Relaxed structures: Pm-3m NdHg(111) on Im-3m Ta(111)

3 cells of NdHg(111) on 4 of Ta(111), with [11-2] along [10-1]; the film is strained by +0.1% and +0.1% in the plane and +0.1% along its normal. The learned potential PET-MAD placed the film on the substrate, for up to three pairs of terminations. DFT then relaxed up to 6 Å on each side of the interface, with the rest of the substrate held and the rest of the film rigid, and the same atoms of each slab alone.

The interface (18 Hg, 18 Nd and 52 Ta atoms), relaxed in r2SCAN+rVV10:
88
Lattice="9.3169 0 0 -4.6585 8.0687 0 0 0 38.4" pbc="T T F"
Ta 0.004 0.003 6.857
Ta 4.663 0.003 6.857
Ta -2.325 4.038 6.857
Ta 2.334 4.038 6.857
Ta 2.335 1.345 7.599
Ta 6.994 1.345 7.599
Ta 0.006 5.379 7.599
Ta 4.665 5.379 7.599
Ta 0.008 2.689 8.342
Ta 4.666 2.689 8.342
Ta -2.321 6.723 8.342
Ta 2.337 6.723 8.342
Ta 0.004 0.003 9.454
Ta 4.662 0.003 9.454
Ta -2.325 4.037 9.454
Ta 2.333 4.037 9.454
Ta 2.332 1.346 10.354
Ta 6.99 1.346 10.354
Ta 0.002 5.38 10.354
Ta 4.661 5.38 10.354
Ta 0.001 2.69 11.315
Ta 4.66 2.69 11.315
Ta -2.328 6.725 11.315
Ta 2.33 6.725 11.315
Ta 0 0 12.27
Ta 4.659 0 12.27
Ta -2.329 4.034 12.27
Ta 2.329 4.034 12.27
Ta 2.311 1.357 13.213
Ta 6.965 1.361 13.215
Ta -0.021 5.388 13.198
Ta 4.631 5.385 13.213
Ta -0.05 2.705 14.163
Ta 4.628 2.703 14.166
Ta 2.309 6.722 14.16
Ta -2.349 6.765 14.156
Ta 4.663 0.022 15.102
Ta 9.29 0.015 15.058
Ta 2.286 4.027 15.1
Ta 6.945 4.085 15.097
Ta -0.034 5.406 16.024
Ta 2.305 1.348 16.142
Ta 4.593 5.4 16.136
Ta 6.967 1.395 16.152
Ta -0.052 2.741 17.01
Ta 4.635 2.726 17.038
Ta 2.294 6.688 17.023
Ta -2.323 6.756 16.996
Ta 9.281 0.019 17.7
Ta 4.85 0.067 17.785
Ta 2.251 3.848 17.8
Ta 6.866 4.215 17.777
Hg -0.023 5.391 18.979
Nd 2.537 0.824 19.414
Nd 7.314 1.852 19.435
Nd 4.148 5.437 19.415
Hg 4.627 2.672 20.495
Hg 9.286 0.018 20.864
Nd 1.172 7.415 21.133
Nd 1.209 3.405 21.2
Nd -2.324 5.365 21.213
Hg 3.003 0.166 22.606
Hg 7.742 2.51 22.622
Hg 3.327 5.47 22.615
Nd 4.696 2.716 23.591
Nd 0.028 0.033 23.82
Nd 0.024 5.415 23.864
Hg 6.237 0.034 24.707
Hg 1.578 2.724 24.707
Hg -3.08 5.413 24.707
Nd 3.131 0.034 25.805
Nd -1.527 2.724 25.805
Nd 3.131 5.413 25.805
Hg 0.027 0.033 27.02
Hg 4.686 2.722 27.02
Hg 0.027 5.412 27.02
Nd 6.236 0.026 28.084
Nd 1.578 2.715 28.084
Nd -3.081 5.405 28.084
Hg 3.134 0.021 29.326
Hg -1.524 2.71 29.326
Hg 3.134 5.4 29.326
Nd 0.026 0.017 30.413
Nd 4.685 2.707 30.413
Nd 0.026 5.396 30.413
Hg 6.236 0.016 31.3
Hg 1.578 2.706 31.3
Hg -3.081 5.395 31.3

The strained slab of Pm-3m NdHg(111) alone (18 Hg and 18 Nd atoms), relaxed in r2SCAN+rVV10:
36
Lattice="9.3169 0 0 -4.6585 8.0687 0 0 0 25.6" pbc="T T F"
Nd 3.16 0.025 7.085
Nd -1.539 2.692 7.09
Nd 3.117 5.433 7.085
Hg 0.065 0.032 7.806
Hg 4.67 2.751 7.799
Hg 0.018 5.39 7.86
Nd 6.235 0.031 9.123
Nd 1.578 2.702 9.087
Nd -3.092 5.395 9.089
Hg 3.11 0.002 10.167
Hg -1.519 2.729 10.171
Hg 3.117 5.376 10.167
Nd 0.008 0.005 11.264
Nd 4.673 2.692 11.265
Nd 0.015 5.391 11.292
Hg 6.222 0.003 12.301
Hg 1.564 2.693 12.301
Hg -3.094 5.382 12.301
Nd 3.117 0.003 13.399
Nd -1.542 2.693 13.399
Nd 3.117 5.382 13.399
Hg 0.013 0.002 14.614
Hg 4.671 2.692 14.614
Hg 0.013 5.381 14.614
Nd 1.563 2.685 15.677
Nd -3.095 5.374 15.677
Nd 1.563 8.064 15.677
Hg -1.539 2.68 16.92
Hg 3.12 5.369 16.92
Hg -1.539 8.059 16.92
Nd 4.67 2.676 18.007
Nd 0.012 5.365 18.007
Nd -4.646 8.055 18.007
Hg 1.563 2.675 18.894
Hg -3.095 5.364 18.894
Hg 1.563 8.054 18.894

The interface (18 Hg, 18 Nd and 52 Ta atoms), relaxed in r2SCAN+rVV10:
88
Lattice="9.3169 0 0 -4.6585 8.0687 0 0 0 38.4" pbc="T T F"
Ta 0.004 0.003 6.979
Ta 4.663 0.003 6.979
Ta -2.325 4.038 6.979
Ta 2.334 4.038 6.979
Ta 2.335 1.345 7.721
Ta 6.994 1.345 7.721
Ta 0.006 5.379 7.721
Ta 4.665 5.379 7.721
Ta 0.008 2.689 8.465
Ta 4.666 2.689 8.465
Ta -2.321 6.723 8.465
Ta 2.337 6.723 8.465
Ta 0.004 0.003 9.576
Ta 4.662 0.003 9.576
Ta -2.325 4.037 9.576
Ta 2.333 4.037 9.576
Ta 2.332 1.346 10.476
Ta 6.99 1.346 10.476
Ta 0.002 5.38 10.476
Ta 4.661 5.38 10.476
Ta 0.001 2.69 11.437
Ta 4.66 2.69 11.437
Ta -2.328 6.725 11.437
Ta 2.33 6.725 11.437
Ta 0 0 12.392
Ta 4.659 0 12.392
Ta -2.329 4.034 12.392
Ta 2.329 4.034 12.392
Ta 2.298 1.364 13.337
Ta 6.97 1.368 13.34
Ta -0.024 5.375 13.34
Ta 4.637 5.391 13.341
Ta -0.037 2.701 14.302
Ta 4.613 2.736 14.276
Ta -2.371 6.711 14.273
Ta 2.331 6.74 14.273
Ta 4.631 0.01 15.111
Ta 9.305 0.012 15.223
Ta 6.933 4.036 15.231
Ta 2.297 4.077 15.228
Ta 2.289 1.363 16.179
Ta 6.932 1.385 16.197
Ta -0.043 5.401 16.19
Ta 4.632 5.399 16.311
Ta 2.364 6.77 17.128
Ta -0.046 2.718 17.183
Ta 4.562 2.765 17.17
Ta -2.37 6.681 17.155
Ta 4.641 0.028 17.651
Ta 0.161 0.071 17.97
Ta 6.868 3.906 18.005
Ta 2.17 4.189 17.962
Hg 2.497 1.574 19.044
Hg -0.295 5.481 19.045
Hg 7.051 1.018 19.07
Nd 4.5 5.489 19.715
Nd -0.039 2.717 20.451
Nd 4.584 0.02 20.639
Hg 6.048 2.971 20.951
Hg 1.629 5.376 21.237
Hg -3.307 7.985 21.159
Nd 3.085 2.782 22.242
Nd -1.732 5.367 22.21
Nd 7.723 0.075 22.27
Hg 4.564 5.444 23.48
Hg -0.064 2.79 23.569
Hg 4.575 0.067 23.659
Nd 1.466 0.056 24.444
Nd 6.125 2.745 24.444
Nd 1.466 5.435 24.444
Hg 7.678 0.056 25.542
Hg 3.019 2.745 25.542
Hg -1.639 5.435 25.542
Nd 4.574 0.049 26.693
Nd -0.085 2.739 26.693
Nd 4.574 5.429 26.693
Hg 1.473 0.05 27.951
Hg 6.131 2.739 27.951
Hg 1.473 5.429 27.951
Nd 7.679 0.04 29.026
Nd 3.021 2.73 29.026
Nd -1.637 5.419 29.026
Hg 4.578 0.033 30.33
Hg -0.08 2.723 30.33
Hg 4.578 5.412 30.33
Nd 1.475 0.027 31.196
Nd 6.133 2.717 31.196
Nd 1.475 5.406 31.196

The strained slab of Pm-3m NdHg(111) alone (18 Hg and 18 Nd atoms), relaxed in r2SCAN+rVV10:
36
Lattice="9.3169 0 0 -4.6585 8.0687 0 0 0 25.6" pbc="T T F"
Hg 3.056 2.733 6.946
Hg 7.625 0.093 6.952
Hg -1.692 5.37 6.95
Nd -0.027 2.742 7.82
Nd 4.518 5.498 7.823
Nd -0.141 8.061 7.813
Hg 6.112 2.748 8.679
Hg 1.451 0.062 8.857
Hg 1.455 5.44 8.851
Nd 7.625 0.121 10.044
Nd 3.076 2.749 10.038
Nd -1.682 5.387 10.035
Hg 4.54 0.028 11.056
Hg -0.064 2.752 11.059
Hg 4.544 5.469 11.062
Nd 1.454 0.059 12.173
Nd 6.113 2.749 12.173
Nd 1.454 5.439 12.173
Hg 7.665 0.059 13.271
Hg 3.007 2.749 13.271
Hg -1.651 5.439 13.271
Nd 4.562 0.053 14.422
Nd -0.097 2.742 14.422
Nd 4.562 5.432 14.422
Hg 1.461 0.053 15.68
Hg 6.119 2.743 15.68
Hg 1.461 5.432 15.68
Nd 7.667 0.044 16.755
Nd 3.009 2.733 16.755
Nd -1.649 5.423 16.755
Hg 4.566 0.037 18.059
Hg -0.092 2.726 18.059
Hg 4.566 5.416 18.059
Nd 1.463 0.031 18.926
Nd 6.121 2.72 18.926
Nd 1.463 5.41 18.926
